Relaxed surfaces of TcTe2O6 (I4cm)

Miller indices refer to the conventional cell with roughly a = 8.4 Å, c = 7.6 Å. A slab's termination, or an adsorbate's site, needn't be the most stable one. Unless it was free, the lattice is the bulk crystal's, which may come from another functional.

A (112) slab (48 O, 8 Tc and 16 Te atoms), relaxed in r2SCAN with the first 29 atoms held:
72
Lattice="7.0576 0 0 0 11.895 0 0 0 26.4831" pbc="T T F"
O 0.399 1.276 11.148
O 0.399 4.672 11.148
O 0.134 7.537 11.317
O 0.134 10.305 11.317
Te 2.242 1.137 11.461
Te 2.242 4.811 11.461
O 2.52 2.974 11.896
O 2.52 8.921 11.896
Tc 6.137 0 12.034
Tc 6.137 5.948 12.034
Te 0.693 8.921 12.45
O 5.042 1.59 12.69
O 5.042 4.358 12.69
O 4.777 7.223 12.859
O 4.777 10.619 12.859
O 0.094 0 13.624
O 0.094 5.948 13.624
Te 5.835 2.974 13.674
O 2.444 7.223 14.35
O 2.444 10.619 14.35
O 2.18 1.59 14.519
O 2.18 4.358 14.519
Te 4.287 7.084 14.663
Te 4.287 10.759 14.663
O 4.565 2.974 15.098
O 4.565 8.921 15.098
Tc 1.125 0 15.236
Tc 1.125 5.948 15.236
Te 2.739 2.974 15.652
Te 0.396 4.026 6.675
O 2.149 0.152 7.191
O 2.851 6.077 7.575
Te 0.408 6.483 7.711
O 4.728 1.348 7.943
O 5.476 6.795 7.856
O 4.789 4.236 8.08
O 4.505 10.578 8.059
O 0.006 2.795 8.268
Tc 3.249 0.103 8.401
Tc 4.109 5.951 8.73
Te 6.32 10.887 8.672
O 6.504 9.127 8.967
Te 5.344 2.753 9.087
O 3.151 7.737 9.41
O 2.86 1.498 9.714
O 2.741 4.7 9.711
O 2.622 10.741 9.785
O 5.334 11.723 10.212
O 5.058 5.908 10.385
Te 3.73 9.204 10.354
O 0.012 10.337 15.945
O 6.824 4.679 16.026
O 0.006 7.499 15.96
O 6.799 1.241 16.107
O 2.243 0.212 16.829
Te 0.841 8.919 16.882
O 2.092 5.817 16.955
O 4.426 4.814 17.437
O 4.516 1.377 17.612
O 3.515 9.909 17.684
Te 6.238 4.938 17.784
Te 6.408 1.224 17.939
O 4.683 7.319 18.152
O 6.58 3.129 18.34
Tc 3.457 11.769 18.308
Tc 3.124 6.237 18.401
O 6.692 8.968 18.369
O 2.218 7.707 18.802
O 5.251 11.193 18.796
Te 4.84 9.172 18.93
O 2.563 0.174 19.662
O 2.961 5.289 19.768

A (100) slab (36 O, 6 Tc and 12 Te atoms), relaxed in r2SCAN:
54
Lattice="7.599 0 0 0 8.4111 0 0 0 26.9034" pbc="T T F"
O 7.521 4.048 7.37
O 3.687 4.348 7.379
Te 4.758 1.093 8.012
Te 0.96 7.312 8.007
Tc 0.106 4.167 9.025
Tc 3.904 4.235 9.03
O 3.738 2.245 9.176
O 7.532 6.158 9.163
O 5.704 4.115 9.26
O 1.901 4.289 9.287
O 5.633 0.049 9.403
O 3.945 6.169 9.449
O 1.832 8.354 9.401
O 0.142 2.236 9.454
Te 1.324 1.342 10.615
Te 5.122 7.06 10.615
O 3.784 4.062 11.191
O 7.562 4.354 11.192
O 7.558 0.377 11.458
O 3.757 8.025 11.459
Te 4.987 2.951 12.086
Te 1.175 5.456 12.084
O 3.709 2.001 13.072
O 7.505 6.41 13.079
O 1.87 0 13.452
Tc 3.787 0 13.452
O 5.669 0 13.452
Tc 7.586 0 13.452
O 1.659 4.206 13.452
O 5.465 4.206 13.452
O 7.505 2.001 13.824
O 3.709 6.41 13.831
Te 1.175 2.955 14.819
Te 4.987 5.46 14.817
O 3.757 0.386 15.445
O 7.558 8.034 15.446
O 7.562 4.057 15.711
O 3.784 4.349 15.713
Te 5.122 1.351 16.289
Te 1.324 7.069 16.289
O 0.142 6.175 17.449
O 1.832 0.057 17.502
O 3.945 2.242 17.454
O 5.633 8.362 17.5
O 1.901 4.122 17.616
O 5.704 4.296 17.643
O 7.532 2.253 17.74
O 3.738 6.166 17.727
Tc 0.106 4.244 17.878
Tc 3.904 4.177 17.873
Te 0.96 1.099 18.896
Te 4.758 7.318 18.891
O 3.687 4.063 19.525
O 7.521 4.363 19.533

A (112) slab (48 O, 8 Tc and 16 Te atoms, net moment 2 μB), relaxed in r2SCAN with the first 27 atoms held:
72
Lattice="7.0576 0 0 0 11.895 0 0 0 27.2476" pbc="T T F"
Te 0.196 7.084 11.461
Te 0.196 10.759 11.461
O 0.474 2.974 11.896
O 0.474 8.921 11.896
Tc 4.091 0 12.034
Tc 4.091 5.948 12.034
Te 5.705 2.974 12.45
O 2.996 7.537 12.69
O 2.996 10.305 12.69
O 2.732 1.276 12.859
O 2.732 4.672 12.859
O 5.106 0 13.624
O 5.106 5.948 13.624
Te 3.79 8.921 13.674
O 0.399 1.276 14.35
O 0.399 4.672 14.35
O 0.134 7.537 14.519
O 0.134 10.305 14.519
Te 2.242 1.137 14.663
Te 2.242 4.811 14.663
O 2.52 2.974 15.098
O 2.52 8.921 15.098
Tc 6.137 0 15.236
Tc 6.137 5.948 15.236
Te 0.693 8.921 15.652
O 5.042 1.59 15.892
O 5.042 4.358 15.892
Te 6.277 10.463 6.971
O 0.692 11.65 7.34
Te 5.165 1.086 7.816
O 3.33 4.889 7.766
O 3.24 1.137 7.885
Te 5.199 4.745 8.097
O 3.045 10.304 8.074
O 3.15 7.567 8.195
O 5.513 9.061 8.242
Tc 2.025 11.847 8.826
O 5.155 3.061 8.853
Tc 2.158 6.001 8.89
Te 3.839 9.027 9.177
O 1 4.364 9.359
O 0.912 1.545 9.491
O 0.697 7.161 9.663
O 0.715 10.554 9.703
Te 1.71 2.956 10.399
O 3.041 5.901 10.442
O 3.068 11.888 10.399
O 5.407 7.227 11.143
O 5.404 10.597 11.181
O 5.134 1.58 11.349
O 5.162 4.388 11.35
O 4.809 7.241 16.011
O 4.821 10.569 16.076
O 0.072 0.021 16.932
Te 5.862 2.996 16.885
O 0.055 5.757 16.911
O 2.224 7.027 16.998
O 2.339 10.702 17.352
O 2.368 4.336 17.627
Te 3.958 6.907 17.695
Te 4.178 10.62 17.83
Tc 1.315 0.264 18.303
O 3.052 1.055 18.302
O 4.146 8.765 18.262
O 0.917 2.099 18.42
O 4.715 3.054 18.383
Tc 0.913 6.165 18.529
Te 2.735 3.021 18.864
O 7.035 7.532 18.878
O 0.271 4.879 19.432
O 2.412 6.49 19.416
O 0.838 11.482 19.734

A (112) slab (48 O, 8 Tc and 16 Te atoms, net moment 2 μB), relaxed in r2SCAN with the first 27 atoms held:
72
Lattice="7.0576 0 0 0 11.895 0 0 0 27.2476" pbc="T T F"
Te 0.196 7.084 11.461
Te 0.196 10.759 11.461
O 0.474 2.974 11.896
O 0.474 8.921 11.896
Tc 4.091 0 12.034
Tc 4.091 5.948 12.034
Te 5.705 2.974 12.45
O 2.996 7.537 12.69
O 2.996 10.305 12.69
O 2.732 1.276 12.859
O 2.732 4.672 12.859
O 5.106 0 13.624
O 5.106 5.948 13.624
Te 3.79 8.921 13.674
O 0.399 1.276 14.35
O 0.399 4.672 14.35
O 0.134 7.537 14.519
O 0.134 10.305 14.519
Te 2.242 1.137 14.663
Te 2.242 4.811 14.663
O 2.52 2.974 15.098
O 2.52 8.921 15.098
Tc 6.137 0 15.236
Tc 6.137 5.948 15.236
Te 0.693 8.921 15.652
O 5.042 1.59 15.892
O 5.042 4.358 15.892
Te 6.241 10.483 6.904
O 0.606 11.685 7.379
Te 5.076 1.312 7.838
O 3.274 4.843 7.751
O 3.172 1.22 7.895
Te 5.165 4.607 7.95
O 3.016 10.325 8.053
O 3.171 7.564 8.172
O 5.528 9.129 8.216
Tc 1.987 11.854 8.83
Tc 2.174 5.989 8.885
O 5.074 3.01 9.011
Te 3.835 9.044 9.137
O 1.008 4.359 9.364
O 0.874 1.537 9.516
O 0.718 7.17 9.673
O 0.726 10.541 9.709
O 3.067 0.003 10.393
Te 1.708 2.949 10.399
O 3.053 5.903 10.44
O 5.405 7.238 11.157
O 5.404 10.605 11.173
O 5.143 1.569 11.357
O 5.164 4.39 11.36
O 4.808 7.242 16.015
O 4.825 10.569 16.083
O 0.071 0.026 16.939
Te 5.862 2.998 16.881
O 0.052 5.756 16.919
O 2.22 7.024 17
O 2.343 10.713 17.361
O 2.371 4.326 17.628
Te 3.955 6.906 17.697
Te 4.184 10.619 17.837
Tc 1.31 0.272 18.298
O 3.049 1.062 18.302
O 4.138 8.766 18.267
O 0.914 2.099 18.436
O 4.72 3.051 18.385
Tc 0.909 6.168 18.533
Te 2.745 3.024 18.87
O 7.032 7.535 18.887
O 0.274 4.881 19.44
O 2.413 6.491 19.414
O 0.831 11.479 19.726

A (001) slab (36 O, 6 Tc and 12 Te atoms), relaxed in r2SCAN with the first 18 atoms held:
54
Lattice="8.4111 0 0 0 8.4111 0 0 0 23.9618" pbc="T T F"
O 6.385 0.222 11.02
O 0.222 2.026 11.02
O 4.428 2.179 11.02
O 2.179 3.983 11.02
O 6.232 4.428 11.02
O 3.983 6.232 11.02
O 8.189 6.385 11.02
O 2.026 8.189 11.02
Tc 0 0 11.056
Tc 4.206 4.206 11.056
Te 5.505 1.299 12.276
Te 1.299 2.906 12.276
Te 7.112 5.505 12.276
Te 2.906 7.112 12.276
O 4.206 0 12.792
O 0 4.206 12.792
O 0 0 12.942
O 4.206 4.206 12.942
O 1.989 0.238 7.158
O 8.173 1.989 7.158
O 3.968 2.216 7.158
O 6.195 3.968 7.158
O 2.216 4.443 7.158
O 4.443 6.195 7.158
O 0.238 6.422 7.158
O 6.422 8.173 7.158
Tc 0 0 7.304
Tc 4.206 4.206 7.304
Te 2.901 1.305 8.393
Te 7.106 2.901 8.393
Te 1.305 5.51 8.393
Te 5.51 7.106 8.393
O 4.206 0 8.887
O 0 4.206 8.887
O 0 0 9.098
O 4.206 4.206 9.098
Tc 0 0 14.936
O 2.041 0.193 14.863
O 8.218 2.041 14.863
O 3.962 2.17 14.853
O 6.241 3.962 14.853
Tc 4.206 4.206 14.938
O 2.17 4.449 14.853
O 4.449 6.241 14.853
O 0.193 6.37 14.863
O 6.37 8.218 14.863
Te 2.894 1.294 16.109
Te 7.117 2.894 16.109
Te 1.294 5.517 16.109
Te 5.517 7.117 16.109
O 0 0 16.749
O 4.206 0 16.74
O 0 4.206 16.74
O 4.206 4.206 16.748

A (110) slab (24 O, 4 Tc and 8 Te atoms, net moment 0.1 μB), relaxed in r2SCAN with the first 17 atoms held:
36
Lattice="7.0576 0 0 -2.9666 6.4038 0 0 0 24.951" pbc="T T F"
Tc 0 0 10.194
O 1.03 1.612 10.194
Tc 2.045 3.202 10.194
O 3.076 4.814 10.194
Te -1.117 3.775 11.33
O 0.725 4.089 11.469
O -1.607 5.579 11.469
O 6.002 0.718 11.784
O 3.14 2.546 11.784
O 3.617 0.138 13.168
Te 2.347 1.562 13.168
O -1.395 3.34 13.168
Te 2.477 5.988 13.168
O 6.002 0.718 14.552
O 3.14 2.546 14.552
O 0.725 4.089 14.866
O -1.607 5.579 14.866
O -0.981 4.34 6.453
Te 0.876 4.489 6.939
Te -2.447 5.626 6.935
O 0.785 6.372 7.304
O 0.804 3.922 8.68
O -1.78 5.762 8.709
O 5.741 0.87 8.907
O 3.388 2.35 8.867
Te 3.906 0.597 9.196
Te -1.127 3.761 15
O 0.924 1.694 16.027
O 3.193 4.753 16.029
Tc 1.95 3.191 16.261
Tc 4.119 6.314 16.26
O 5.659 0.76 17.191
O 3.321 2.253 17.191
Te 3.79 0.41 17.488
O 1.16 3.982 17.541
O -1.887 5.931 17.539

A (111) slab (60 O, 10 Tc and 20 Te atoms), relaxed in r2SCAN with the first 34 atoms held:
90
Lattice="11.3354 0 0 5.0942 10.1262 0 0 0 26.2157" pbc="T T F"
Te 7.007 2.983 11.493
Te 14.029 9.981 11.493
O 4.649 0.998 11.723
O 11.195 8.767 11.723
O 10.43 0.94 11.808
O 7.625 1.206 11.811
O 8.648 3.832 11.808
O 4.504 6.269 11.811
O 1.856 1.144 11.904
O 10.071 6.207 11.904
O 3.31 3.539 11.97
O 12.863 6.43 11.97
O 7.309 6.372 12.056
O 5.857 8.729 12.056
Te 9.554 9.381 12.388
Te 5.814 7.077 12.94
Tc 0.573 0.353 13.083
Tc 8.788 5.416 13.083
Te 3.267 3.348 13.835
Te 12.674 6.477 13.835
O 11.769 2.134 14.065
O 10.316 4.491 14.065
O 4.762 4.434 14.15
O 7.524 4.637 14.245
O 13.292 4.699 14.153
O 14.316 7.325 14.15
O 15.739 9.7 14.245
O 10.172 9.762 14.153
O 8.978 7.032 14.312
O 7.196 9.923 14.312
O 6.43 2.096 14.397
O 12.977 9.866 14.397
Te 10.127 2.749 14.73
Te 6.387 0.444 15.281
O 10.221 7.77 6.736
O 5.594 3.407 6.952
O 14.372 8.257 7.143
Te 10.385 9.675 7.051
Te 11.395 1.668 7.534
O 12.168 9.804 7.737
O 7.599 6.899 7.761
Te 9.323 6.457 7.934
Tc 13.531 8.734 8.51
Tc 5.557 3.783 8.573
Te 6.405 9.801 8.692
O 10.403 2.652 9.068
O 5.003 5.555 9.115
O 12.417 7.515 9.181
O 2.964 0.48 9.415
O 9.712 7.417 9.54
O 8.814 0.149 9.633
O 4.436 2.853 9.643
O 7.134 3.298 9.628
O 11.416 5.191 9.734
O 1.71 3.019 9.809
O 14.92 7.882 9.806
Te 3.51 6.051 10.211
Te 11.358 3.46 10.49
Tc 3.091 1.905 10.707
Tc 11.22 6.927 10.686
Tc 6.238 3.902 15.404
Tc 14.541 8.906 15.41
Te 9.233 6.947 16.168
O 10.779 7.926 16.235
Te 7.035 9.933 16.177
O 4.765 8.078 16.312
O 3.508 0.951 16.354
O 11.01 3.198 16.387
O 6.252 5.624 16.379
O 9.523 0.429 16.644
O 4.879 3.183 16.593
O 7.747 3.247 16.583
O 7.996 8.37 16.622
O 13.325 8.036 16.775
O 2.356 3.976 17.333
Te 4.788 6.432 17.354
O 11.509 5.726 17.524
Tc 3.452 2.476 17.576
O 1.666 1.749 17.879
Tc 12.307 7.202 17.996
Te 11.821 3.301 18.09
Te 7.703 3.512 18.447
Te 9.432 0.405 18.515
O 9.362 4.169 18.691
O 7.922 1.555 18.766
O 5.724 7.035 18.755
O 10.736 1.644 18.896
O 11.33 8.256 18.879
O 4.144 2.353 19.079
O 13.479 6.674 19.098
